Relaxed surfaces of Bi4Te3Au (R-3m)

Miller indices refer to the conventional cell with roughly a = 4.4 Å, c = 92.9 Å. A slab's termination, or an adsorbate's site, needn't be the most stable one. Unless it was free, the lattice is the bulk crystal's, which may come from another functional.

A (0001) slab (2 Au, 8 Bi and 6 Te atoms), relaxed in r2SCAN+D4:
16
Lattice="4.3894 0 0 -2.1947 3.8013 0 0 0 42.5432" pbc="T T F"
Te 0 0 7.247
Bi 0 2.534 8.95
Te 2.195 1.267 11.018
Bi 0 0 13.047
Te 0 2.534 14.794
Bi 2.195 1.267 17.401
Au 0 0 18.68
Bi 0 2.534 20.026
Bi 2.195 1.267 22.517
Au 0 0 23.863
Bi 0 2.534 25.142
Te 2.195 1.267 27.75
Bi 0 0 29.496
Te 0 2.534 31.526
Bi 2.195 1.267 33.593
Te 0 0 35.296

A (1 0 -1 16) slab (8 Au, 32 Bi and 24 Te atoms), relaxed in r2SCAN+D4 with the first 17 atoms held:
64
Lattice="4.3894 0 0 0 37.1473 0 0 0 26.9647" pbc="T T F"
Bi 2.195 14.219 11.251
Bi 2.195 6.331 13.364
Bi 2.195 1.301 13.616
Te 0 31.507 13.601
Te 0 3.454 13.726
Au 0 8.094 13.729
Bi 0 12.714 13.743
Bi 2.195 33.633 13.728
Te 0 36.051 13.665
Bi 2.195 9.911 14.057
Au 2.195 14.531 14.072
Te 2.195 19.17 14.075
Te 2.195 23.721 14.135
Bi 0 26.139 14.072
Bi 0 21.324 14.185
Te 2.195 28.265 14.2
Bi 0 16.294 14.436
Bi 0 8.953 6.487
Te 0 27.273 7.228
Te 0 31.9 7.279
Te 0 36.414 7.348
Au 0 5.08 7.42
Bi 2.195 29.224 7.449
Bi 2.195 34.157 7.415
Bi 2.195 6.935 7.713
Bi 0 21.827 7.743
Te 2.195 19.493 7.759
Te 2.195 24.019 7.769
Au 2.195 10.109 7.875
Te 2.195 14.878 7.878
Bi 0 16.886 7.968
Bi 0 11.915 8.083
Bi 0 4.512 10.083
Bi 0 36.621 10.255
Te 2.195 29.5 10.416
Bi 0 31.636 10.394
Te 2.195 34.112 10.395
Te 2.195 1.586 10.461
Au 2.195 6.249 10.506
Bi 2.195 10.694 10.72
Bi 2.195 24.231 10.724
Bi 2.195 19.351 10.811
Te 0 21.702 10.789
Bi 0 8.014 10.939
Au 0 12.463 10.896
Te 0 17.153 10.952
Te 0 26.3 10.956
Bi 0 8.345 16.537
Te 2.195 1.113 16.749
Bi 0 3.594 16.671
Te 2.195 33.751 16.71
Bi 0 35.917 16.671
Te 2.195 5.628 16.848
Au 2.195 10.073 16.985
Bi 0 12.05 17.044
Bi 2.195 14.967 17.031
Bi 2.195 23.681 17.118
Au 0 16.786 17.198
Bi 2.195 18.485 17.223
Te 0 21.405 17.162
Bi 2.195 28.539 17.165
Te 0 25.89 17.261
Te 0 30.49 17.364
Bi 2.195 11.985 19.14

A (1 0 -1 10) slab (6 Au, 24 Bi and 18 Te atoms), relaxed in r2SCAN+D4 with the first 19 atoms held:
48
Lattice="4.3894 0 0 0 33.6073 0 0 0 26.48" pbc="T T F"
Bi 0 0.128 11.279
Au 2.195 16.348 11.517
Te 2.195 2.515 11.676
Bi 0 4.878 12.082
Bi 0 18.01 12.208
Te 2.195 20.903 12.399
Te 2.195 6.971 12.598
Bi 0 9.865 12.788
Bi 0 22.996 12.915
Te 2.195 25.36 13.321
Au 2.195 11.526 13.48
Bi 0 27.746 13.717
Bi 0 13.248 14.147
Te 2.195 29.809 14.246
Te 0 33.106 14.272
Bi 2.195 16.06 14.37
Bi 2.195 1.562 14.8
Au 0 17.782 15.037
Te 0 3.948 15.197
Te 0 30.106 7.269
Bi 2.195 31.961 7.868
Te 0 1.035 8.242
Bi 2.195 3.209 8.704
Te 0 5.42 9.112
Te 0 19.202 9.094
Bi 2.195 21.176 9.402
Bi 2.195 8.47 9.455
Au 0 10.046 9.959
Te 0 23.759 10.044
Bi 2.195 26.143 10.3
Bi 2.195 11.76 10.611
Te 0 28.238 10.737
Te 2.195 31.643 10.828
Bi 0 14.663 11.119
Bi 2.195 19.5 15.443
Bi 2.195 6.434 15.544
Te 0 8.503 15.823
Te 0 22.287 16.237
Bi 2.195 11.467 16.418
Bi 2.195 24.613 16.403
Te 0 26.728 16.843
Au 0 13.099 17.076
Bi 2.195 29.404 17.2
Bi 2.195 14.799 17.374
Te 0 31.249 17.821
Bi 0 17.716 17.893
Au 2.195 19.423 18.344
Bi 0 21.014 18.937

A (10-17) slab (6 Au, 24 Bi and 18 Te atoms), relaxed in r2SCAN+D4 with the first 20 atoms held:
48
Lattice="4.3894 0 0 -2.1947 32.3661 0 0 0 25.7373" pbc="T T F"
Te 2.195 26.041 10.849
Bi 2.195 7.415 10.886
Bi 2.195 15.575 11.196
Te 0 29.316 11.233
Te 0 18.431 11.7
Au 0 8.992 11.754
Bi 2.195 31.309 11.983
Bi 2.195 20.455 12.44
Te 2.195 1.272 12.636
Bi 2.195 10.631 12.605
Bi 0 13.402 13.133
Te 0 22.761 13.101
Bi 0 3.577 13.297
Bi 2.195 25.09 13.755
Te 2.195 5.602 14.038
Au 2.195 15.041 13.983
Bi 0 8.457 14.542
Te 0 27.083 14.504
Bi 0 16.617 14.851
Te 2.195 30.357 14.889
Bi 0 6.277 7.39
Te 2.195 28.306 7.516
Au 2.195 7.829 8.088
Te 2.195 17.141 8.248
Bi 0 30.065 8.348
Bi 0 19.077 8.796
Bi 0 9.459 8.893
Te 0 0.324 9.036
Bi 2.195 2.413 9.65
Te 2.195 21.586 9.693
Bi 2.195 12.323 9.797
Te 0 4.714 9.975
Bi 0 23.97 10.232
Au 0 14.015 10.274
Bi 2.195 0.063 15.505
Au 2.195 10.017 15.463
Te 2.195 19.319 15.762
Bi 0 11.709 15.94
Te 0 2.446 16.044
Bi 0 21.619 16.087
Te 2.195 23.708 16.702
Bi 2.195 14.573 16.844
Bi 2.195 4.955 16.941
Bi 0 26.333 17.389
Te 0 6.892 17.49
Au 0 16.203 17.65
Te 2.195 28.092 18.222
Bi 2.195 17.755 18.348

A (2 0 -2 11) slab (12 Au, 48 Bi and 36 Te atoms), relaxed in r2SCAN+D4 with the first 40 atoms held:
96
Lattice="4.3894 0 0 -2.1947 63.7954 0 0 0 27.1876" pbc="T T F"
Bi 2.195 11.466 11.396
Bi 0 40.668 11.351
Bi 2.195 57.318 11.518
Bi 0 4.384 11.683
Bi 2.195 21.284 11.795
Bi 2.195 32.146 11.96
Bi 0 14.203 12.082
Bi 0 48.796 12.128
Au 2.195 42.192 12.308
Te 0 59.265 12.381
Te 2.195 6.363 12.539
Te 0 23.548 12.587
Te 0 34.434 12.746
Te 2.195 51.618 12.794
Au 2.195 15.79 13.025
Te 2.195 62.512 12.952
Bi 0 9.185 13.205
Bi 0 43.779 13.251
Bi 2.195 25.836 13.373
Bi 2.195 36.697 13.538
Bi 0 53.597 13.65
Bi 2.195 0.664 13.815
Bi 2.195 46.516 13.937
Bi 0 17.314 13.982
Au 2.195 10.709 14.163
Te 0 27.783 14.235
Te 0 38.676 14.393
Te 2.195 55.861 14.441
Te 0 2.951 14.601
Te 2.195 20.136 14.649
Te 2.195 31.03 14.807
Au 0 48.103 14.88
Bi 0 12.297 15.106
Bi 2.195 41.498 15.06
Bi 0 58.149 15.228
Bi 2.195 5.215 15.393
Bi 0 22.115 15.504
Bi 0 32.977 15.669
Bi 2.195 15.033 15.791
Bi 2.195 49.627 15.837
Te 2.195 29.373 7.334
Te 2.195 18.133 7.412
Bi 2.195 39.675 7.806
Bi 0 20.012 8.252
Bi 0 31.075 8.272
Bi 2.195 13.05 8.586
Au 0 41.193 8.576
Te 2.195 22.454 8.986
Te 2.195 33.658 9.078
Au 0 14.618 9.202
Te 0 61.775 9.191
Te 0 50.546 9.289
Bi 2.195 42.784 9.463
Bi 0 24.767 9.75
Bi 2.195 8.231 9.887
Bi 2.195 16.2 9.901
Bi 0 35.689 9.872
Bi 2.195 52.457 9.944
Bi 2.195 63.483 10.129
Te 2.195 37.983 10.318
Te 2.195 26.761 10.444
Au 0 9.821 10.489
Bi 0 45.627 10.547
Te 2.195 2.246 11.025
Te 0 54.912 10.969
Te 0 19.183 11.102
Te 0 30.185 11.119
Au 2.195 47.291 11.117
Te 0 7.316 16.086
Au 0 43.004 16.071
Te 2.195 60.11 16.069
Te 2.195 24.253 16.163
Te 2.195 35.383 16.219
Bi 2.195 44.667 16.641
Au 0 16.678 16.698
Te 0 63.534 16.743
Te 0 52.312 16.87
Bi 0 26.812 17.059
Bi 0 37.838 17.244
Bi 2.195 10.3 17.286
Bi 2.195 18.268 17.301
Bi 2.195 54.606 17.315
Bi 0 1.733 17.437
Bi 0 47.511 17.724
Te 2.195 39.749 17.899
Au 0 11.881 17.986
Te 2.195 28.52 17.996
Te 0 56.637 18.11
Te 2.195 4.045 18.201
Bi 2.195 13.45 18.601
Au 2.195 49.101 18.612
Bi 0 6.487 18.936
Bi 2.195 59.22 18.916
Bi 0 50.62 19.381
Te 2.195 8.367 19.776
Te 0 60.922 19.853

A (1 0 -1 19) slab (8 Au, 32 Bi and 24 Te atoms), relaxed in r2SCAN+D4 with the first 28 atoms held:
64
Lattice="4.3894 0 0 -2.1947 39.351 0 0 0 25.6276" pbc="T T F"
Te 0 6.48 10.54
Te 0 1.94 10.848
Bi 2.195 4.095 10.783
Bi 0 34.829 11.041
Bi 2.195 28.436 11.179
Au 2.195 36.666 11.221
Au 0 30.222 11.4
Bi 0 38.452 11.441
Bi 2.195 32.06 11.58
Bi 2.195 23.443 11.837
Te 0 25.598 11.772
Te 0 21.057 12.081
Bi 2.195 18.652 12.339
Te 0 16.523 12.384
Te 2.195 13.34 13.244
Bi 0 11.211 13.289
Te 2.195 8.806 13.547
Bi 0 6.42 13.79
Te 2.195 4.265 13.855
Bi 2.195 37.154 14.047
Bi 0 30.762 14.186
Au 0 38.992 14.228
Bi 0 1.427 14.448
Au 2.195 32.548 14.407
Bi 0 34.385 14.587
Bi 0 25.769 14.844
Te 2.195 27.924 14.779
Te 2.195 23.383 15.088
Te 2.195 8.536 7.243
Bi 0 6.331 7.478
Te 2.195 4.066 7.651
Bi 0 1.491 7.898
Te 0 38.832 8.035
Bi 2.195 32.431 8.324
Au 0 34.124 8.262
Bi 2.195 35.863 8.39
Bi 0 25.994 8.493
Au 2.195 27.661 8.485
Bi 0 29.48 8.558
Te 2.195 23.122 8.846
Bi 0 20.882 9.099
Te 2.195 18.664 9.161
Te 2.195 14.088 9.33
Bi 0 16.048 9.448
Bi 2.195 9.011 10.137
Te 0 11.091 10.141
Te 2.195 18.773 15.487
Bi 0 20.852 15.491
Bi 2.195 13.815 16.18
Te 0 15.776 16.297
Bi 2.195 8.981 16.529
Te 0 11.199 16.466
Te 0 6.741 16.781
Bi 2.195 0.383 17.07
Au 0 2.202 17.143
Bi 2.195 3.869 17.135
Bi 2.195 33.352 17.238
Bi 2.195 36.783 17.304
Au 0 35.09 17.365
Te 0 30.383 17.593
Bi 2.195 28.372 17.73
Te 0 25.797 17.977
Bi 2.195 23.532 18.149
Te 0 21.327 18.384

A (1 0 -1 22) slab (8 Au, 32 Bi and 24 Te atoms), relaxed in r2SCAN+D4 with the first 24 atoms held:
64
Lattice="4.3894 0 0 0 41.785 0 0 0 25.6124" pbc="T T F"
Bi 0 18.504 10.764
Bi 0 40.915 11.105
Te 2.195 16.142 11.178
Te 2.195 38.77 11.325
Bi 0 13.762 11.609
Te 2.195 11.641 11.807
Bi 0 32.339 11.981
Au 2.195 34.185 12.029
Bi 0 35.982 12.12
Bi 2.195 25.973 12.58
Au 0 27.77 12.671
Bi 2.195 29.616 12.719
Te 0 8.528 12.893
Bi 2.195 6.408 13.091
Te 0 23.185 13.376
Te 0 4.028 13.522
Bi 2.195 21.04 13.595
Bi 2.195 1.666 13.937
Te 0 18.678 14.01
Te 0 41.306 14.156
Bi 2.195 16.298 14.441
Te 0 14.177 14.638
Bi 2.195 34.875 14.813
Au 0 36.721 14.861
Te 0 3.286 7.233
Bi 2.195 1.096 7.579
Te 0 18 7.865
Te 0 40.632 7.993
Bi 2.195 15.784 8.21
Te 0 13.561 8.408
Bi 2.195 38.084 8.382
Te 0 36.101 8.708
Te 0 9.016 8.923
Bi 2.195 10.99 8.903
Au 0 31.431 9.215
Bi 2.195 29.754 9.343
Bi 2.195 33.159 9.264
Bi 0 23.494 9.881
Au 2.195 25.135 9.892
Bi 0 26.959 9.901
Te 2.195 6.048 9.959
Bi 0 3.967 10.088
Te 2.195 20.627 10.548
Te 2.195 1.462 10.598
Bi 2.195 38.441 14.663
Bi 0 32.011 15.226
Bi 0 28.444 15.42
Au 2.195 30.261 15.564
Bi 0 9.232 15.786
Te 2.195 11.196 15.76
Te 2.195 25.747 15.99
Te 2.195 6.634 16.258
Bi 0 23.742 16.349
Bi 0 4.426 16.476
Te 2.195 21.288 16.791
Te 2.195 2.204 16.875
Bi 0 19.019 17.011
Bi 0 41.099 17.337
Te 2.195 16.848 17.355
Au 2.195 39.425 17.359
Bi 0 37.664 17.574
Au 0 33.03 18.029
Bi 2.195 34.724 18.01
Bi 2.195 31.344 18.202

A (10-14) slab (6 Au, 24 Bi and 18 Te atoms), relaxed in r2SCAN+D4 with the first 24 atoms held:
48
Lattice="4.3894 0 0 0 31.537 0 0 0 28.7062" pbc="T T F"
Bi 2.195 11.734 11.85
Bi 0 3.191 11.957
Au 0 18.338 12.059
Te 2.195 26.108 12.077
Te 2.195 5.429 12.877
Au 0 13.199 12.896
Bi 0 28.346 12.997
Bi 2.195 19.803 13.104
Bi 0 7.642 13.8
Bi 2.195 14.728 13.93
Te 0 22.581 13.936
Te 2.195 30.239 13.972
Te 0 1.909 14.734
Te 2.195 9.567 14.771
Bi 0 17.42 14.776
Bi 2.195 24.506 14.906
Bi 0 12.345 15.602
Bi 2.195 3.802 15.709
Au 2.195 18.949 15.811
Te 0 26.719 15.829
Te 0 6.04 16.629
Au 2.195 13.81 16.647
Bi 2.195 28.957 16.749
Bi 0 20.414 16.856
Te 0 0.522 7.362
Bi 2.195 2.248 8.232
Bi 0 10.915 8.312
Au 2.195 12.399 9.115
Te 0 4.862 9.17
Bi 2.195 6.818 10.101
Bi 0 13.943 10.089
Te 2.195 21.744 10.389
Te 0 9.063 10.793
Te 2.195 1.277 11.033
Bi 0 23.627 11.152
Bi 2.195 16.735 11.339
Bi 0 15.413 17.367
Bi 2.195 8.521 17.554
Te 0 30.87 17.673
Te 2.195 23.085 17.913
Te 0 10.404 18.317
Bi 2.195 18.205 18.618
Bi 0 25.33 18.605
Te 2.195 27.286 19.536
Au 0 19.749 19.592
Bi 2.195 21.233 20.394
Bi 0 29.899 20.475
Te 2.195 0.089 21.344

A (1 0 -1 10) slab (6 Au, 24 Bi and 18 Te atoms), relaxed in r2SCAN+D4 with the first 20 atoms held:
48
Lattice="4.3894 0 0 0 33.6073 0 0 0 24.9964" pbc="T T F"
Bi 2.195 11.814 10.626
Te 0 28.376 10.725
Bi 0 14.627 10.849
Te 2.195 31.673 10.751
Bi 0 0.128 11.279
Au 2.195 16.348 11.517
Te 2.195 2.515 11.676
Bi 0 4.878 12.082
Bi 0 18.01 12.208
Te 2.195 20.903 12.399
Te 2.195 6.971 12.598
Bi 0 9.865 12.788
Bi 0 22.996 12.915
Te 2.195 25.36 13.321
Au 2.195 11.526 13.48
Bi 0 27.746 13.717
Bi 0 13.248 14.147
Te 2.195 29.809 14.246
Te 0 33.106 14.272
Bi 2.195 16.06 14.37
Te 0 30.184 7.192
Bi 2.195 12.928 7.618
Bi 2.195 32.04 7.8
Au 0 14.561 7.977
Te 0 1.088 8.236
Bi 2.195 16.203 8.522
Bi 2.195 3.259 8.668
Te 0 5.457 9.08
Te 0 19.293 9.23
Bi 2.195 21.375 9.438
Bi 2.195 8.435 9.471
Au 0 10.066 9.941
Te 0 23.875 9.884
Bi 2.195 26.245 10.316
Bi 2.195 1.63 14.68
Te 0 3.999 15.112
Au 0 17.808 15.056
Bi 2.195 19.439 15.526
Bi 2.195 6.499 15.558
Te 0 8.581 15.766
Te 0 22.418 15.916
Bi 2.195 24.615 16.329
Bi 2.195 11.671 16.474
Te 0 26.786 16.76
Au 0 13.313 17.019
Bi 2.195 29.442 17.197
Bi 2.195 14.947 17.378
Te 0 31.297 17.805

A (1 0 -1 16) slab (8 Au, 32 Bi and 24 Te atoms), relaxed in r2SCAN+D4:
64
Lattice="4.3894 0 0 0 37.1473 0 0 0 26.8873" pbc="T T F"
Te 0 0.96 7.145
Te 0 33.49 7.066
Bi 2.195 35.535 7.186
Bi 2.195 3.323 7.42
Te 0 5.493 7.519
Bi 0 24.338 7.708
Bi 2.195 28.636 7.998
Au 0 26.99 8.759
Bi 2.195 22.905 9.497
Te 0 10.626 9.824
Te 0 15.315 9.867
Bi 2.195 12.574 10.032
Au 2.195 30.758 9.978
Bi 2.195 17.592 10.078
Bi 0 32.577 10.095
Bi 0 0.65 10.211
Te 0 19.849 10.155
Te 2.195 35.598 10.151
Te 2.195 3.023 10.396
Bi 0 5.623 10.503
Au 0 24.549 10.548
Te 2.195 7.66 10.723
Bi 0 29.08 10.725
Bi 2.195 26.352 10.896
Bi 0 14.952 12.92
Bi 2.195 31.351 12.865
Te 2.195 12.818 12.982
Au 0 33.115 13.049
Te 2.195 17.407 13.066
Bi 0 19.895 13.129
Te 0 0.466 13.431
Bi 0 24.731 13.357
Te 2.195 21.963 13.456
Bi 2.195 34.845 13.53
Bi 2.195 2.534 13.759
Te 0 5.022 13.821
Au 2.195 26.46 13.838
Te 0 9.61 13.905
Bi 2.195 7.477 13.967
Bi 0 28.225 14.023
Bi 0 33.224 15.991
Te 0 14.769 16.164
Bi 2.195 30.496 16.163
Au 2.195 35.026 16.34
Bi 2.195 16.806 16.384
Te 0 19.405 16.492
Te 2.195 2.58 16.732
Bi 2.195 21.779 16.676
Te 0 23.977 16.736
Bi 0 4.836 16.809
Bi 2.195 26.999 16.792
Bi 0 9.855 16.856
Au 0 28.818 16.91
Te 2.195 7.114 17.02
Te 2.195 11.803 17.064
Bi 0 36.671 17.391
Au 2.195 32.586 18.128
Bi 0 30.939 18.89
Bi 2.195 35.238 19.179
Te 2.195 16.936 19.368
Bi 0 19.106 19.467
Te 2.195 21.469 19.742
Bi 0 24.04 19.701
Te 2.195 26.086 19.821

A (1 0 -1 22) slab (8 Au, 32 Bi and 24 Te atoms), relaxed in r2SCAN+D4 with the first 24 atoms held:
64
Lattice="4.3894 0 0 0 41.785 0 0 0 25.3277" pbc="T T F"
Bi 2.195 38.049 10.573
Te 0 13.041 10.858
Te 0 35.669 11.004
Bi 2.195 10.896 11.077
Bi 2.195 33.307 11.419
Te 0 8.534 11.492
Te 0 31.162 11.638
Bi 2.195 6.154 11.923
Te 0 4.033 12.12
Bi 2.195 24.731 12.295
Au 0 26.577 12.343
Bi 2.195 28.374 12.434
Bi 0 18.365 12.893
Au 2.195 20.162 12.985
Bi 0 22.008 13.033
Te 2.195 0.92 13.207
Bi 0 40.585 13.405
Te 2.195 15.577 13.689
Te 2.195 38.205 13.836
Bi 0 13.432 13.909
Te 2.195 11.07 14.324
Bi 0 35.843 14.25
Te 2.195 33.698 14.47
Bi 0 8.69 14.754
Bi 0 16.668 7.47
Bi 0 13.247 7.701
Au 2.195 14.927 7.677
Te 2.195 37.506 7.661
Bi 0 35.345 7.927
Te 2.195 10.347 8.122
Te 2.195 33.082 8.331
Bi 0 8.124 8.514
Te 2.195 5.925 8.711
Bi 0 30.541 8.699
Te 2.195 28.547 8.874
Bi 0 3.343 9.222
Te 2.195 1.376 9.258
Au 2.195 24.004 9.468
Bi 0 25.769 9.575
Bi 0 22.303 9.699
Au 0 17.74 10.136
Bi 2.195 19.616 10.215
Bi 2.195 16.017 10.315
Te 0 40.15 10.345
Te 2.195 6.589 14.982
Bi 0 30.722 15.012
Bi 0 27.122 15.112
Au 2.195 28.998 15.191
Bi 2.195 24.436 15.628
Bi 2.195 20.969 15.753
Au 0 22.735 15.86
Bi 2.195 1.611 16.105
Te 0 3.578 16.07
Te 0 18.192 16.453
Bi 2.195 16.198 16.629
Te 0 40.814 16.616
Bi 2.195 38.615 16.813
Te 0 13.656 16.997
Te 0 36.392 17.205
Bi 2.195 11.394 17.4
Bi 2.195 33.491 17.626
Te 0 9.233 17.667
Au 0 31.812 17.65
Bi 2.195 30.071 17.858

A (20-25) slab (12 Au, 48 Bi and 36 Te atoms), relaxed in r2SCAN+D4 with the first 50 atoms held:
96
Lattice="4.3894 0 0 -2.1947 62.5757 0 0 0 28.6348" pbc="T T F"
Te 0 40.508 11.508
Te 2.195 53.548 11.454
Au 0 13.15 11.745
Te 2.195 26.085 11.702
Bi 2.195 48.346 11.984
Te 0 61.19 11.95
Bi 0 34.697 12.099
Bi 0 7.549 12.315
Bi 2.195 19.73 12.349
Bi 2.195 43.231 12.504
Bi 0 55.412 12.538
Bi 0 28.263 12.754
Te 0 1.771 12.903
Bi 2.195 14.615 12.869
Au 0 49.81 13.108
Te 2.195 36.875 13.151
Te 0 22.453 13.345
Te 2.195 9.413 13.399
Au 0 44.63 13.636
Te 2.195 57.566 13.593
Te 2.195 30.094 13.841
Bi 0 17.25 13.875
Bi 2.195 3.602 13.99
Bi 0 39.029 14.206
Bi 2.195 51.21 14.24
Bi 0 12.135 14.395
Bi 2.195 24.316 14.429
Bi 0 59.744 14.645
Te 0 33.251 14.794
Bi 2.195 46.095 14.76
Te 0 5.78 15.042
Au 2.195 18.715 14.999
Te 0 53.933 15.236
Te 2.195 40.893 15.29
Au 2.195 13.535 15.526
Te 0 26.47 15.484
Te 2.195 61.575 15.732
Bi 0 48.731 15.766
Bi 2.195 35.082 15.881
Bi 2.195 7.934 16.096
Bi 0 20.115 16.13
Bi 0 43.616 16.286
Bi 2.195 55.797 16.32
Bi 2.195 28.648 16.536
Te 2.195 2.156 16.684
Bi 0 15 16.651
Te 0 37.26 16.933
Au 2.195 50.195 16.89
Te 2.195 22.838 17.127
Te 0 9.797 17.18
Te 0 32.282 7.367
Te 0 52.907 7.802
Bi 0 48.106 7.896
Bi 2.195 33.96 8.328
Bi 2.195 54.721 8.751
Te 2.195 1.497 9.074
Bi 0 42.747 9.235
Au 2.195 49.226 9.179
Te 0 36.501 9.433
Te 2.195 21.804 9.815
Au 2.195 44.304 9.865
Te 0 57.04 9.954
Bi 0 3.074 10.219
Bi 0 46.047 10.208
Bi 0 50.668 10.155
Bi 2.195 16.866 10.452
Bi 2.195 38.41 10.468
Bi 0 23.677 10.657
Bi 2.195 11.635 10.984
Bi 2.195 59.246 11.001
Te 2.195 32.835 11.07
Au 0 18.366 11.206
Te 2.195 5.519 11.396
Te 0 57.827 17.239
Au 2.195 44.979 17.429
Bi 0 4.099 17.634
Te 0 30.51 17.565
Bi 0 51.711 17.651
Bi 2.195 39.669 17.977
Bi 0 24.935 18.167
Bi 0 46.479 18.183
Bi 2.195 17.299 18.427
Bi 2.195 60.272 18.416
Bi 2.195 12.678 18.48
Te 2.195 6.306 18.68
Au 0 19.041 18.769
Te 0 41.542 18.82
Te 2.195 26.844 19.202
Bi 2.195 20.598 19.4
Au 0 14.119 19.456
Te 0 61.849 19.561
Bi 0 8.625 19.883
Bi 0 29.386 20.306
Bi 2.195 15.239 20.739
Te 2.195 10.439 20.833
Te 2.195 31.064 21.267

A (2 0 -2 11) slab (12 Au, 48 Bi and 36 Te atoms), relaxed in r2SCAN+D4 with the first 50 atoms held:
96
Lattice="4.3894 0 0 -2.1947 63.7954 0 0 0 28.7265" pbc="T T F"
Bi 2.195 6.876 11.525
Bi 0 23.776 11.637
Bi 0 34.638 11.802
Bi 2.195 16.694 11.924
Bi 2.195 51.288 11.97
Au 0 44.683 12.15
Te 2.195 61.757 12.223
Te 0 8.855 12.381
Te 2.195 26.04 12.429
Te 2.195 36.925 12.588
Te 0 54.11 12.636
Te 2.195 1.208 12.794
Au 0 18.282 12.867
Bi 2.195 11.677 13.047
Bi 2.195 46.271 13.093
Bi 0 28.327 13.215
Bi 0 39.189 13.38
Bi 2.195 56.089 13.492
Bi 0 3.155 13.657
Bi 2.195 19.806 13.824
Bi 0 49.007 13.779
Au 0 13.201 14.005
Te 2.195 30.274 14.078
Te 2.195 41.168 14.235
Te 0 58.352 14.283
Te 2.195 5.443 14.443
Te 0 22.627 14.491
Te 0 33.521 14.649
Au 2.195 50.595 14.722
Bi 2.195 14.788 14.948
Bi 0 43.99 14.902
Bi 2.195 60.64 15.07
Bi 0 7.707 15.235
Bi 2.195 24.606 15.346
Bi 2.195 35.468 15.512
Bi 0 17.525 15.634
Bi 0 52.119 15.679
Au 2.195 45.514 15.859
Te 0 62.587 15.932
Te 2.195 9.686 16.09
Te 0 26.87 16.138
Te 0 37.756 16.298
Te 2.195 54.94 16.346
Te 0 2.039 16.504
Au 2.195 19.112 16.577
Bi 0 12.507 16.757
Bi 0 47.101 16.802
Bi 2.195 29.158 16.924
Bi 2.195 40.02 17.09
Bi 0 56.919 17.201
Te 0 31.661 7.39
Bi 0 42.136 7.841
Bi 2.195 33.442 8.142
Au 2.195 43.625 8.641
Te 0 36.109 8.917
Te 0 0.472 9.034
Te 2.195 53.052 9.097
Bi 0 45.241 9.365
Bi 0 10.655 9.713
Bi 2.195 38.113 9.734
Bi 0 54.943 9.791
Bi 2.195 2.179 9.976
Au 2.195 12.225 10.311
Te 0 40.388 10.331
Bi 2.195 48.121 10.381
Te 2.195 57.414 10.748
Te 0 4.763 10.839
Te 2.195 21.806 11.029
Te 2.195 32.663 11
Au 0 49.765 10.99
Bi 0 13.86 11.191
Bi 2.195 43.046 11.484
Bi 0 59.703 11.507
Bi 2.195 4.092 17.22
Bi 0 20.749 17.242
Bi 2.195 49.935 17.536
Au 2.195 14.031 17.737
Te 0 31.132 17.726
Te 0 41.99 17.698
Te 2.195 59.033 17.888
Te 0 6.382 17.978
Bi 0 15.674 18.345
Te 2.195 23.407 18.396
Au 0 51.57 18.416
Bi 0 61.617 18.75
Bi 2.195 8.852 18.935
Bi 0 25.683 18.992
Bi 2.195 53.14 19.014
Bi 2.195 18.555 19.361
Te 0 10.743 19.63
Te 2.195 63.324 19.693
Te 2.195 27.686 19.81
Au 0 20.171 20.086
Bi 0 30.354 20.585
Bi 2.195 21.659 20.885
Te 2.195 32.134 21.336

A (0 1 -1 17) slab (8 Au, 32 Bi and 24 Te atoms), relaxed in r2SCAN+D4:
64
Lattice="4.3894 0 0 2.1947 37.8537 0 0 0 27.3151" pbc="T T F"
Te 4.39 26.669 7.043
Au 4.392 8.875 7.592
Bi 2.194 33.871 7.635
Te 2.194 31.045 8.167
Te 2.195 12.775 8.549
Bi 2.196 0.758 8.823
Bi 4.39 2.955 8.941
Bi 4.389 6.346 8.925
Bi 2.195 27.337 8.861
Bi 2.197 9.51 9.041
Bi 4.39 19.923 9.161
Te 4.388 34.669 9.491
Te 4.389 17.073 9.59
Te 2.194 24.715 10.291
Bi 4.39 13.496 10.429
Bi 4.389 31.577 10.385
Au 2.194 7.007 10.545
Au 4.391 0.685 10.732
Te 2.195 20.685 10.984
Te 4.389 28.657 11.3
Bi 2.194 4.362 11.74
Te 4.39 10.822 11.778
Bi 2.195 17.598 11.836
Bi 2.196 35.965 11.971
Bi 4.389 7.344 12.292
Bi 4.389 25.445 12.318
Bi 2.196 0.944 12.537
Te 2.194 32.379 12.48
Te 2.195 14.691 12.766
Te 4.389 22.668 13.43
Au 4.389 4.818 13.537
Bi 2.194 29.521 13.462
Au 4.39 36.279 13.778
Bi 2.195 11.576 13.853
Te 4.389 18.429 13.885
Te 2.194 26.406 14.549
Bi 4.388 2.299 14.778
Te 2.195 8.718 14.835
Bi 4.39 15.651 14.997
Bi 4.39 33.753 15.023
Bi 2.194 5.131 15.345
Bi 2.195 23.499 15.479
Te 4.389 30.274 15.537
Bi 2.196 36.734 15.576
Te 4.39 12.44 16.015
Te 2.194 20.412 16.331
Au 2.194 2.558 16.583
Au 2.195 34.09 16.77
Bi 4.39 9.519 16.93
Bi 4.389 27.601 16.886
Te 2.195 16.381 17.024
Te 4.39 24.023 17.725
Te 4.39 6.428 17.824
Bi 4.389 21.174 18.154
Bi 2.193 31.587 18.274
Bi 2.194 0.288 18.374
Bi 4.39 34.751 18.39
Bi 4.389 2.485 18.492
Bi 2.194 13.76 18.454
Te 2.194 28.322 18.766
Te 2.195 10.051 19.148
Bi 2.196 7.225 19.68
Au 4.387 32.222 19.723
Te 4.389 14.428 20.272
